Relaxed structures from a DFT study of Al on Zr's site next to interstitial H in HfZrO4 (Pc)

They can include metastable forms and reference structures, such as a clean host or a free molecule. Learned potentials proposed many of the starting structures, and made any amorphous part.

A periodic cell (AlHHf24O96Zr23), relaxed in HSE06:
145
Lattice="-5.2703 -10.0914 5.0721 -5.2277 5.0457 -10.1443 5.2845 -5.0457 -10.1443" pbc="T T T"
Zr -0.115 -1.193 -17.738
O -1.374 0.182 -16.485
O -1.366 -4.863 -16.433
O -0.677 -2.211 -15.95
Hf 0.227 -3.923 -15.173
Hf -2.399 -1.189 -15.228
Hf -2.361 -6.228 -15.137
O -3.778 -0.184 -13.967
O -1.164 0.165 -13.951
O -3.77 -5.206 -13.937
O -1.054 -4.963 -13.857
O -4.53 -7.909 -13.403
O -4.523 -2.874 -13.405
O 0.749 -2.847 -13.431
O -1.887 -2.206 -13.436
O -1.907 -7.189 -13.287
Zr -2.756 -8.9 -12.651
Zr -5.379 -6.224 -12.664
Zr -2.736 -3.87 -12.662
Zr 2.491 -3.898 -12.697
Zr -0.121 -1.196 -12.681
Zr -2.746 1.177 -12.687
Al -0.463 -6.235 -12.41
O 1.104 -5.292 -11.55
O -4.025 -10.272 -11.4
O -1.393 -9.914 -11.388
O -4.033 -5.231 -11.382
O -1.438 -4.93 -11.386
O 3.845 -4.888 -11.419
O -4.004 -0.175 -11.421
O -1.381 0.181 -11.413
O -5.948 -7.233 -10.866
O -3.322 -2.857 -10.869
O 1.924 -2.899 -10.87
O -5.943 -2.181 -10.862
O -0.712 -2.226 -10.9
O -3.325 2.21 -10.886
O -3.34 -7.915 -10.841
O -0.72 -7.243 -10.844
Hf 2.802 -6.23 -10.164
Hf 0.189 -3.929 -10.203
Hf -2.437 -11.286 -10.133
Hf -5.068 -8.924 -10.14
Hf 0.183 -8.905 -10.122
Hf -2.472 -6.243 -10.097
Hf -5.062 -3.863 -10.132
Hf -2.419 -1.175 -10.148
Hf -5.046 1.179 -10.147
O -3.807 -10.271 -8.873
O -1.181 -9.914 -8.86
O 1.435 -5.235 -8.931
O -6.422 -4.867 -8.864
O -1.187 -4.861 -8.867
O 4.073 -4.876 -8.887
O -3.799 -0.167 -8.905
O -6.429 0.188 -8.866
O -1.162 0.18 -8.897
O -3.811 -5.214 -8.846
O -1.894 -12.292 -8.352
O 0.729 -2.872 -8.378
O -4.525 2.197 -8.378
O -4.537 -7.914 -8.333
O 0.71 -7.919 -8.316
O -7.155 -7.229 -8.341
O -1.918 -7.228 -8.311
O 3.34 -7.225 -8.349
O -4.527 -2.856 -8.332
O -7.157 -2.179 -8.349
O -1.908 -2.159 -8.331
Zr -0.136 -11.274 -7.594
Zr -2.77 -8.922 -7.592
Zr 2.491 -8.913 -7.586
Zr -5.393 -6.233 -7.599
Zr -0.154 -6.233 -7.6
Zr 2.481 -3.871 -7.63
Zr -8.014 -3.847 -7.586
Zr -2.76 -3.843 -7.59
Zr -5.392 -1.173 -7.608
Zr -0.104 -1.189 -7.636
Zr -2.77 1.2 -7.62
O 1.23 -5.23 -6.361
O -4.009 -0.182 -6.388
O -1.355 0.222 -6.369
O -4.027 -10.286 -6.326
O 1.23 -10.281 -6.317
O -1.404 -9.919 -6.32
O -9.289 -5.221 -6.33
O -4.034 -5.218 -6.308
O -6.642 -4.852 -6.313
O -1.406 -4.858 -6.316
O -0.714 -12.295 -5.795
O -3.335 -7.886 -5.794
O 1.908 -7.899 -5.798
O -5.968 -7.23 -5.796
O -0.719 -7.225 -5.775
O -8.57 -2.856 -5.75
O 1.931 -2.86 -5.813
O -3.344 -2.832 -5.775
O -5.97 -2.199 -5.818
O -0.672 -2.197 -5.839
O -3.339 2.205 -5.845
Hf -2.37 -1.134 -5.153
Hf 0.19 -13.959 -5.056
Hf -2.449 -11.297 -5.07
Hf -5.064 -8.905 -5.075
Hf 0.187 -8.92 -5.069
Hf -7.699 -6.216 -5.061
Hf -5.083 -3.855 -5.096
Hf 0.199 -3.877 -5.082
Hf -2.446 -6.201 -5.044
O -3.64 -0.073 -3.953
O -3.81 -10.255 -3.809
O -1.188 -9.915 -3.8
O -9.065 -5.215 -3.8
O -3.806 -5.058 -3.776
O -1.164 -4.866 -3.791
O -6.415 -4.813 -3.781
O -1.105 0.147 -3.824
H -4.004 -1.789 -3.439
O -1.924 -12.269 -3.265
O -4.53 -7.867 -3.291
O -7.165 -7.2 -3.274
O -1.933 -7.199 -3.253
O 0.713 -2.863 -3.29
O -1.95 -2.179 -3.302
O -4.619 -2.502 -3.194
Zr -2.77 -8.906 -2.534
Zr -5.406 -6.212 -2.509
Zr -0.133 -6.241 -2.535
Zr -2.712 -3.842 -2.46
Zr -0.135 -1.185 -2.536
O -4.024 -10.272 -1.266
O -1.414 -9.898 -1.253
O -4.041 -5.213 -1.253
O -1.402 -4.87 -1.251
O -0.749 -2.222 -0.769
O -3.34 -7.889 -0.734
O -5.964 -7.226 -0.724
O -3.342 -2.886 -0.685
Hf -2.452 -11.269 0.002
Hf -5.058 -8.908 0.003
Hf -2.46 -6.222 0.016
O -3.794 -10.257 1.273
O -3.832 -5.226 1.28
O -4.542 -7.904 1.815

A periodic cell (AlHHf24O96Zr23, charge -2), relaxed in HSE06:
145
Lattice="-5.2703 -10.0914 5.0721 -5.2277 5.0457 -10.1443 5.2845 -5.0457 -10.1443" pbc="T T T"
Zr -0.072 -1.188 -17.71
O -1.389 0.198 -16.456
O -1.402 -4.875 -16.439
O -0.672 -2.182 -15.923
Hf -2.38 -6.278 -15.158
Hf 0.216 -3.889 -15.156
Hf -2.41 -1.18 -15.216
Hf -4.976 -8.899 -15.145
O -3.75 -5.236 -13.936
O -1.094 -5.033 -13.909
O -3.768 -0.182 -13.939
O -1.165 0.168 -13.931
O -4.516 -2.876 -13.409
O 0.728 -2.839 -13.378
O -1.877 -2.229 -13.444
O -4.479 -7.904 -13.336
O -1.867 -7.475 -13.325
Zr -5.372 -6.236 -12.672
Zr -2.729 -3.881 -12.659
Zr 2.555 -3.837 -12.655
Zr -0.12 -1.184 -12.666
Zr -2.744 1.197 -12.653
Zr -0.182 -6.489 -12.571
Al -2.952 -8.835 -12.502
O -1.524 -9.882 -11.547
O -4.049 -10.202 -11.398
O 1.257 -5.282 -11.429
O -4.03 -5.221 -11.405
O -1.404 -4.905 -11.399
O 3.903 -4.845 -11.369
O -4.009 -0.188 -11.398
O -1.387 0.163 -11.384
O -3.325 -7.895 -10.885
O -5.959 -7.219 -10.866
O -3.319 -2.859 -10.884
O -5.958 -2.186 -10.896
O -0.704 -2.226 -10.888
O -3.316 2.204 -10.877
O 1.932 -2.864 -10.839
O -0.696 -7.162 -10.666
Hf -2.453 -11.214 -10.2
Hf 0.196 -8.937 -10.227
Hf -5.075 -3.86 -10.16
Hf 0.205 -3.913 -10.175
Hf -5.08 -8.9 -10.131
Hf -2.473 -6.234 -10.118
Hf 2.868 -6.198 -10.114
Hf -2.422 -1.184 -10.132
Hf -5.042 1.184 -10.141
O -3.813 -10.265 -8.877
O -1.192 -9.894 -8.941
O -3.837 -5.225 -8.887
O 1.464 -5.22 -8.88
O -6.441 -4.865 -8.908
O -1.17 -4.871 -8.883
O -3.791 -0.168 -8.866
O -6.429 0.182 -8.872
O -1.157 0.161 -8.852
O 4.128 -4.883 -8.847
O -1.904 -12.245 -8.353
O -7.156 -7.238 -8.38
O -4.54 -2.851 -8.402
O -7.168 -2.182 -8.362
O -1.89 -2.197 -8.376
O -4.522 2.208 -8.366
O -4.534 -7.91 -8.345
O 0.702 -7.932 -8.32
O -1.956 -7.192 -8.271
O 3.349 -7.212 -8.29
O 0.711 -2.875 -8.34
Zr -2.748 -3.882 -7.658
Zr -0.139 -11.256 -7.623
Zr -2.774 -8.909 -7.601
Zr 2.478 -8.914 -7.6
Zr -0.14 -6.252 -7.611
Zr -5.421 -6.232 -7.612
Zr 2.48 -3.861 -7.598
Zr -8.02 -3.845 -7.606
Zr -5.396 -1.185 -7.601
Zr -0.161 -1.21 -7.565
Zr -2.764 1.174 -7.563
O -1.398 -9.913 -6.355
O -6.66 -4.875 -6.394
O -4.028 -10.277 -6.321
O 1.224 -10.283 -6.32
O -4.013 -5.262 -6.341
O -9.264 -5.224 -6.274
O 1.225 -5.237 -6.332
O -1.397 -4.87 -6.342
O -4.084 -0.18 -6.315
O -1.454 0.153 -6.284
O -3.308 -2.848 -5.996
O -5.976 -7.278 -5.855
O -6.006 -2.24 -5.877
O -0.695 -12.282 -5.776
O -3.327 -7.914 -5.775
O 1.917 -7.9 -5.794
O -0.704 -7.241 -5.782
O -8.595 -2.841 -5.811
O 1.91 -2.842 -5.819
O -0.724 -2.208 -5.763
O -3.385 2.245 -5.841
Hf -2.431 -11.27 -5.064
Hf -5.072 -8.908 -5.053
Hf 0.2 -8.919 -5.067
Hf -2.432 -6.21 -5.062
Hf -5.023 -3.866 -5.139
Hf 0.185 -3.878 -5.064
Hf -7.677 -6.173 -5.017
Hf -2.532 -1.276 -4.955
O -6.241 -5.017 -3.975
O -3.678 0.028 -3.857
O -3.804 -10.27 -3.788
O -1.174 -9.925 -3.819
O -3.76 -5.123 -3.788
O -1.157 -4.889 -3.823
O -4.246 -2.473 -3.75
O -1.13 0.151 -3.761
O -8.923 -5.098 -3.717
O -1.91 -12.284 -3.269
O -4.538 -7.88 -3.281
O -7.161 -7.269 -3.276
O -1.922 -7.225 -3.265
O 0.736 -2.867 -3.27
O -1.845 -2.2 -3.184
Zr -2.797 -8.895 -2.524
Zr -5.427 -6.186 -2.545
Zr -0.149 -6.216 -2.544
Zr -2.874 -3.81 -2.458
Zr -0.111 -1.178 -2.496
H -4.953 -3.498 -2.03
O -1.43 -9.91 -1.28
O -1.408 -4.836 -1.277
O -4.073 -10.274 -1.245
O -3.986 -5.366 -1.216
O -3.343 -7.944 -0.695
O -6.008 -7.224 -0.722
O -0.693 -2.17 -0.679
O -3.284 -2.874 -0.616
Hf -2.472 -11.251 -0.006
Hf -5.123 -8.914 0.016
Hf -2.452 -6.225 -0.008
O -3.816 -10.268 1.292
O -3.843 -5.228 1.271
O -4.576 -7.906 1.809

A periodic cell (AlHHf24O96Zr23), relaxed in DD-r2SCAN (20.5% exact exchange):
145
Lattice="-5.2573 -10.0683 5.0593 -5.2122 5.0342 -10.1186 5.2723 -5.0342 -10.1186" pbc="T T T"
Zr -0.113 -1.19 -17.689
O -1.355 -4.85 -16.386
O -1.362 0.184 -16.438
O -0.673 -2.203 -15.892
Hf -2.394 -1.185 -15.185
Hf -2.355 -6.213 -15.094
Hf 0.226 -3.917 -15.13
O -3.767 -5.204 -13.898
O -3.777 -0.193 -13.929
O -1.17 0.171 -13.914
O -1.057 -4.947 -13.818
O -4.526 -7.903 -13.353
O -4.52 -2.881 -13.355
O 0.739 -2.852 -13.382
O -1.891 -2.191 -13.387
O -1.905 -7.162 -13.235
Zr 2.485 -3.893 -12.661
Zr -2.738 1.172 -12.651
Zr -2.748 -8.881 -12.615
Zr -5.364 -6.21 -12.628
Zr -2.727 -3.865 -12.626
Zr -0.121 -1.192 -12.645
Al -0.459 -6.223 -12.369
O 1.106 -5.29 -11.516
O -4.006 -10.253 -11.366
O -1.382 -9.889 -11.355
O -1.425 -4.919 -11.353
O 3.842 -4.874 -11.384
O -3.986 -0.18 -11.386
O -1.37 0.183 -11.378
O -4.015 -5.224 -11.348
O -0.708 -2.219 -10.855
O -3.328 -7.902 -10.795
O -5.929 -7.213 -10.82
O -0.715 -7.224 -10.802
O -3.31 -2.856 -10.824
O 1.922 -2.9 -10.824
O -5.924 -2.173 -10.817
O -3.314 2.2 -10.841
Hf 0.186 -3.924 -10.172
Hf -2.432 -11.259 -10.104
Hf -5.056 -8.907 -10.11
Hf 0.181 -8.889 -10.092
Hf -2.467 -6.227 -10.068
Hf 2.791 -6.214 -10.136
Hf -5.05 -3.858 -10.102
Hf -2.415 -1.172 -10.118
Hf -5.035 1.173 -10.117
O 1.421 -5.233 -8.905
O 4.053 -4.858 -8.863
O -3.799 -0.177 -8.88
O -1.169 0.186 -8.872
O -3.806 -10.256 -8.848
O -1.188 -9.885 -8.836
O -3.81 -5.212 -8.822
O -6.415 -4.849 -8.839
O -1.193 -4.844 -8.843
O -6.422 0.195 -8.842
O -1.898 -12.255 -8.316
O -4.535 -7.909 -8.296
O 0.699 -7.913 -8.28
O -7.145 -7.203 -8.305
O -1.922 -7.202 -8.276
O 3.321 -7.199 -8.314
O -4.524 -2.862 -8.296
O 0.717 -2.879 -8.341
O -7.148 -2.164 -8.314
O -1.912 -2.144 -8.294
O -4.523 2.179 -8.343
Zr -0.136 -11.248 -7.571
Zr -2.763 -8.904 -7.569
Zr 2.484 -8.895 -7.562
Zr -5.379 -6.219 -7.574
Zr -0.153 -6.218 -7.577
Zr 2.474 -3.865 -7.606
Zr -7.993 -3.841 -7.563
Zr -2.753 -3.837 -7.566
Zr -5.379 -1.17 -7.585
Zr -0.105 -1.186 -7.611
Zr -2.763 1.194 -7.597
O -3.993 -0.187 -6.366
O -4.009 -10.268 -6.305
O 1.235 -10.264 -6.294
O -1.394 -9.894 -6.299
O -9.258 -5.214 -6.308
O -4.017 -5.21 -6.286
O 1.233 -5.223 -6.339
O -6.619 -4.84 -6.292
O -1.396 -4.845 -6.296
O -1.347 0.223 -6.346
O -0.711 -12.264 -5.763
O -3.325 -7.873 -5.762
O 1.905 -7.886 -5.766
O -5.951 -7.211 -5.763
O 1.928 -2.859 -5.78
O -5.953 -2.192 -5.788
O -0.67 -2.19 -5.806
O -3.33 2.195 -5.813
O -0.716 -7.206 -5.742
O -8.546 -2.856 -5.716
O -3.333 -2.83 -5.742
Hf -2.445 -11.271 -5.053
Hf -5.053 -8.889 -5.058
Hf 0.184 -8.904 -5.051
Hf 0.196 -3.872 -5.064
Hf -5.073 -3.848 -5.078
Hf -2.369 -1.13 -5.134
Hf 0.186 -13.932 -5.039
Hf -7.681 -6.201 -5.044
Hf -2.443 -6.186 -5.027
O -3.641 -0.081 -3.937
O -3.81 -10.241 -3.797
O -1.195 -9.887 -3.789
O -9.052 -5.213 -3.789
O -3.807 -5.057 -3.762
O -6.408 -4.794 -3.769
O -1.172 -4.848 -3.779
O -1.113 0.154 -3.81
H -4 -1.797 -3.422
O -4.528 -7.862 -3.268
O -7.156 -7.173 -3.251
O 0.701 -2.869 -3.267
O -1.952 -2.165 -3.279
O -1.929 -12.232 -3.241
O -1.939 -7.173 -3.23
O -4.613 -2.506 -3.174
Zr -2.764 -8.888 -2.524
Zr -5.393 -6.198 -2.5
Zr -0.135 -6.227 -2.525
Zr -2.707 -3.836 -2.451
Zr -0.136 -1.181 -2.526
O -4.009 -10.253 -1.258
O -1.405 -9.873 -1.245
O -4.026 -5.205 -1.244
O -1.394 -4.857 -1.244
O -3.331 -7.876 -0.716
O -5.947 -7.207 -0.705
O -3.334 -2.885 -0.667
O -0.748 -2.214 -0.75
Hf -2.449 -11.242 0.006
Hf -5.049 -8.891 0.007
Hf -2.457 -6.206 0.019
O -3.795 -10.242 1.271
O -3.833 -5.222 1.279
O -4.541 -7.898 1.825

A periodic cell (AlHHf24O96Zr23, charge -2), relaxed in DD-r2SCAN (20.5% exact exchange):
145
Lattice="-5.2573 -10.0683 5.0593 -5.2122 5.0342 -10.1186 5.2723 -5.0342 -10.1186" pbc="T T T"
Zr -0.064 -1.177 -17.665
O -1.385 -4.856 -16.394
O -1.374 0.204 -16.411
O -0.662 -2.168 -15.866
Hf -2.401 -1.172 -15.176
Hf -4.96 -8.879 -15.103
Hf -2.373 -6.26 -15.12
Hf 0.216 -3.877 -15.115
O -3.748 -5.23 -13.902
O -1.1 -5.009 -13.873
O -3.765 -0.186 -13.904
O -1.168 0.18 -13.897
O -4.509 -2.878 -13.362
O -1.877 -2.209 -13.397
O -4.467 -7.898 -13.285
O -1.865 -7.448 -13.28
O 0.721 -2.841 -13.33
Zr -5.354 -6.219 -12.64
Zr -2.718 -3.872 -12.629
Zr 2.549 -3.829 -12.62
Zr -0.117 -1.175 -12.634
Zr -2.734 1.196 -12.619
Al -2.939 -8.81 -12.461
Zr -0.168 -6.462 -12.542
O -1.514 -9.851 -11.513
O -4.028 -10.174 -11.367
O 1.266 -5.273 -11.391
O -4.006 -5.211 -11.376
O -1.386 -4.884 -11.369
O -3.988 -0.189 -11.365
O -1.373 0.169 -11.352
O 3.904 -4.828 -11.336
O -5.937 -2.175 -10.856
O -3.309 -7.878 -10.843
O -5.937 -7.195 -10.823
O -3.304 -2.854 -10.842
O 1.934 -2.86 -10.796
O -0.695 -2.213 -10.845
O -3.301 2.198 -10.834
O -0.682 -7.134 -10.626
Hf -2.446 -11.183 -10.171
Hf 0.197 -8.912 -10.199
Hf -5.064 -8.879 -10.104
Hf -2.461 -6.214 -10.093
Hf 2.862 -6.182 -10.086
Hf -5.059 -3.852 -10.136
Hf 0.206 -3.902 -10.145
Hf -2.414 -1.177 -10.105
Hf -5.027 1.182 -10.112
O -3.81 -10.246 -8.855
O -1.195 -9.86 -8.918
O -3.833 -5.22 -8.868
O 1.455 -5.213 -8.856
O -6.431 -4.842 -8.886
O -1.172 -4.85 -8.862
O 4.11 -4.86 -8.824
O -3.786 -0.173 -8.842
O -6.417 0.191 -8.849
O -1.16 0.171 -8.829
O -4.534 -2.854 -8.372
O -1.906 -12.204 -8.318
O -4.528 -7.901 -8.31
O 0.696 -7.923 -8.285
O -7.144 -7.207 -8.348
O 3.336 -7.18 -8.254
O 0.704 -2.876 -8.305
O -7.155 -2.162 -8.329
O -1.89 -2.18 -8.346
O -4.516 2.193 -8.329
O -1.955 -7.163 -8.24
Zr -0.135 -11.226 -7.602
Zr -2.762 -8.887 -7.581
Zr 2.476 -8.892 -7.58
Zr -5.404 -6.215 -7.593
Zr -0.136 -6.233 -7.591
Zr -2.74 -3.873 -7.64
Zr 2.477 -3.852 -7.577
Zr -7.997 -3.835 -7.586
Zr -5.379 -1.179 -7.579
Zr -0.16 -1.202 -7.544
Zr -2.754 1.173 -7.542
O -6.633 -4.858 -6.375
O -4.007 -10.254 -6.303
O 1.233 -10.262 -6.301
O -1.383 -9.883 -6.336
O -3.994 -5.251 -6.325
O -9.23 -5.211 -6.257
O 1.231 -5.225 -6.313
O -1.384 -4.852 -6.323
O -4.064 -0.182 -6.289
O -1.441 0.158 -6.265
O -3.296 -2.841 -5.978
O -5.99 -2.23 -5.853
O 1.918 -7.884 -5.764
O -5.956 -7.254 -5.826
O -0.696 -7.217 -5.752
O -8.57 -2.836 -5.785
O 1.909 -2.836 -5.79
O -3.372 2.238 -5.809
O -0.688 -12.246 -5.744
O -3.312 -7.897 -5.746
O -0.721 -2.195 -5.73
Hf 0.2 -8.898 -5.053
Hf -5.011 -3.858 -5.128
Hf -2.424 -11.239 -5.049
Hf -5.058 -8.887 -5.039
Hf -7.656 -6.154 -5.002
Hf -2.426 -6.191 -5.048
Hf 0.184 -3.867 -5.049
Hf -2.531 -1.27 -4.939
O -6.234 -4.99 -3.96
O -3.803 -10.253 -3.778
O -1.18 -9.89 -3.809
O -3.758 -5.116 -3.78
O -1.166 -4.86 -3.809
O -3.688 0.013 -3.831
O -1.14 0.162 -3.753
O -8.91 -5.095 -3.706
O -4.234 -2.474 -3.744
O -4.533 -7.868 -3.262
O -7.148 -7.239 -3.256
O -1.911 -12.242 -3.248
O -1.923 -7.194 -3.245
O 0.726 -2.868 -3.248
O -1.848 -2.179 -3.158
Zr -2.788 -8.873 -2.517
Zr -5.413 -6.166 -2.538
Zr -0.148 -6.197 -2.536
Zr -2.859 -3.804 -2.453
Zr -0.11 -1.169 -2.488
H -4.936 -3.477 -2.013
O -1.417 -9.881 -1.275
O -1.394 -4.819 -1.269
O -4.054 -10.25 -1.24
O -3.97 -5.351 -1.214
O -3.331 -7.926 -0.679
O -5.989 -7.2 -0.707
O -0.685 -2.157 -0.66
O -3.266 -2.875 -0.596
Hf -2.466 -11.22 -0.005
Hf -5.111 -8.893 0.018
Hf -2.447 -6.207 -0.005
O -3.815 -10.249 1.287
O -3.841 -5.22 1.265
O -4.572 -7.896 1.816

A periodic cell (AlHHf24O96Zr23), relaxed in r2SCAN:
145
Lattice="-5.2808 -10.1022 5.078 -5.2348 5.0511 -10.1561 5.2962 -5.0511 -10.1561" pbc="T T T"
Zr -0.112 -1.194 -17.757
O -1.371 0.186 -16.495
O -1.365 -4.865 -16.442
O -0.675 -2.213 -15.949
Hf -2.364 -6.235 -15.152
Hf 0.227 -3.932 -15.188
Hf -2.402 -1.189 -15.245
O -3.788 -0.196 -13.981
O -1.169 0.173 -13.965
O -3.778 -5.222 -13.949
O -1.05 -4.967 -13.867
O -4.549 -7.931 -13.404
O -4.543 -2.893 -13.406
O 0.739 -2.864 -13.432
O -1.901 -2.198 -13.439
O -1.916 -7.185 -13.286
Zr -2.758 -8.912 -12.664
Zr -5.385 -6.23 -12.677
Zr -2.737 -3.877 -12.675
Zr 2.5 -3.906 -12.71
Zr -0.119 -1.197 -12.694
Zr -2.748 1.175 -12.701
Al -0.46 -6.245 -12.416
O 1.108 -5.307 -11.558
O -4.028 -10.288 -11.404
O -1.392 -9.923 -11.392
O -4.036 -5.242 -11.386
O -1.433 -4.937 -11.393
O 3.857 -4.89 -11.422
O -4.007 -0.181 -11.425
O -1.379 0.184 -11.417
O -5.955 -7.24 -10.858
O -3.325 -2.863 -10.863
O 1.93 -2.907 -10.862
O -5.951 -2.184 -10.855
O -0.711 -2.23 -10.894
O -3.329 2.21 -10.88
O -3.343 -7.926 -10.833
O -0.718 -7.252 -10.843
Hf 2.805 -6.235 -10.175
Hf 0.189 -3.937 -10.212
Hf -2.424 -1.176 -10.158
Hf -5.055 1.176 -10.157
Hf -2.442 -11.298 -10.144
Hf -5.077 -8.937 -10.15
Hf 0.182 -8.919 -10.131
Hf -2.477 -6.248 -10.106
Hf -5.071 -3.871 -10.142
O -3.817 -10.293 -8.881
O -1.187 -9.916 -8.868
O 1.432 -5.252 -8.94
O -3.822 -5.231 -8.853
O -6.437 -4.863 -8.871
O -1.193 -4.858 -8.876
O 4.077 -4.872 -8.895
O -3.81 -0.18 -8.913
O -6.445 0.198 -8.874
O -1.168 0.189 -8.904
O 0.717 -2.89 -8.373
O -4.546 2.184 -8.375
O -1.91 -12.294 -8.348
O -4.559 -7.938 -8.327
O 0.699 -7.941 -8.312
O -7.18 -7.225 -8.336
O -1.934 -7.224 -8.308
O 3.332 -7.22 -8.345
O -4.547 -2.873 -8.329
O -7.183 -2.169 -8.345
O -1.923 -2.15 -8.326
Zr -0.135 -11.286 -7.601
Zr -2.773 -8.935 -7.599
Zr 2.497 -8.925 -7.592
Zr -5.402 -6.241 -7.605
Zr -0.153 -6.239 -7.607
Zr -8.027 -3.853 -7.593
Zr 2.486 -3.877 -7.638
Zr -2.764 -3.849 -7.596
Zr -5.401 -1.174 -7.616
Zr -0.104 -1.19 -7.642
Zr -2.774 1.199 -7.627
O 1.236 -5.241 -6.36
O -4.015 -0.187 -6.386
O -1.356 0.225 -6.366
O -4.03 -10.304 -6.325
O 1.237 -10.299 -6.314
O -1.404 -9.927 -6.318
O -9.302 -5.231 -6.328
O -4.039 -5.229 -6.306
O -6.651 -4.856 -6.311
O -1.405 -4.861 -6.315
O -0.715 -12.309 -5.782
O -3.339 -7.897 -5.781
O 1.912 -7.909 -5.786
O -5.978 -7.238 -5.782
O -0.72 -7.233 -5.762
O 1.936 -2.865 -5.8
O -3.349 -2.837 -5.763
O -5.98 -2.202 -5.808
O -0.673 -2.2 -5.826
O -3.345 2.205 -5.834
O -8.584 -2.862 -5.735
Hf -2.378 -1.134 -5.155
Hf 0.189 -13.979 -5.06
Hf -2.454 -11.31 -5.074
Hf -5.074 -8.919 -5.079
Hf 0.186 -8.933 -5.072
Hf -7.714 -6.223 -5.064
Hf -5.094 -3.862 -5.098
Hf 0.198 -3.885 -5.085
Hf -2.453 -6.207 -5.047
O -3.652 -0.082 -3.953
O -3.821 -10.278 -3.811
O -1.195 -9.918 -3.802
O -9.086 -5.232 -3.802
O -3.819 -5.075 -3.776
O -1.171 -4.862 -3.793
O -6.43 -4.807 -3.78
O -1.113 0.156 -3.823
H -4.019 -1.804 -3.448
O -1.941 -12.27 -3.254
O -4.553 -7.892 -3.28
O -7.191 -7.195 -3.264
O 0.702 -2.881 -3.28
O -1.963 -2.171 -3.293
O -1.952 -7.194 -3.242
O -4.637 -2.514 -3.189
Zr -2.775 -8.918 -2.535
Zr -5.415 -6.219 -2.511
Zr -0.134 -6.247 -2.537
Zr -2.719 -3.847 -2.462
Zr -0.134 -1.186 -2.536
O -4.03 -10.288 -1.259
O -1.414 -9.906 -1.245
O -4.048 -5.222 -1.245
O -1.403 -4.873 -1.245
O -3.346 -7.9 -0.716
O -5.974 -7.234 -0.705
O -3.35 -2.891 -0.668
O -0.751 -2.224 -0.75
Hf -2.459 -11.281 0.004
Hf -5.071 -8.921 0.005
Hf -2.467 -6.227 0.017
O -3.807 -10.279 1.277
O -3.845 -5.242 1.284
O -4.565 -7.927 1.832
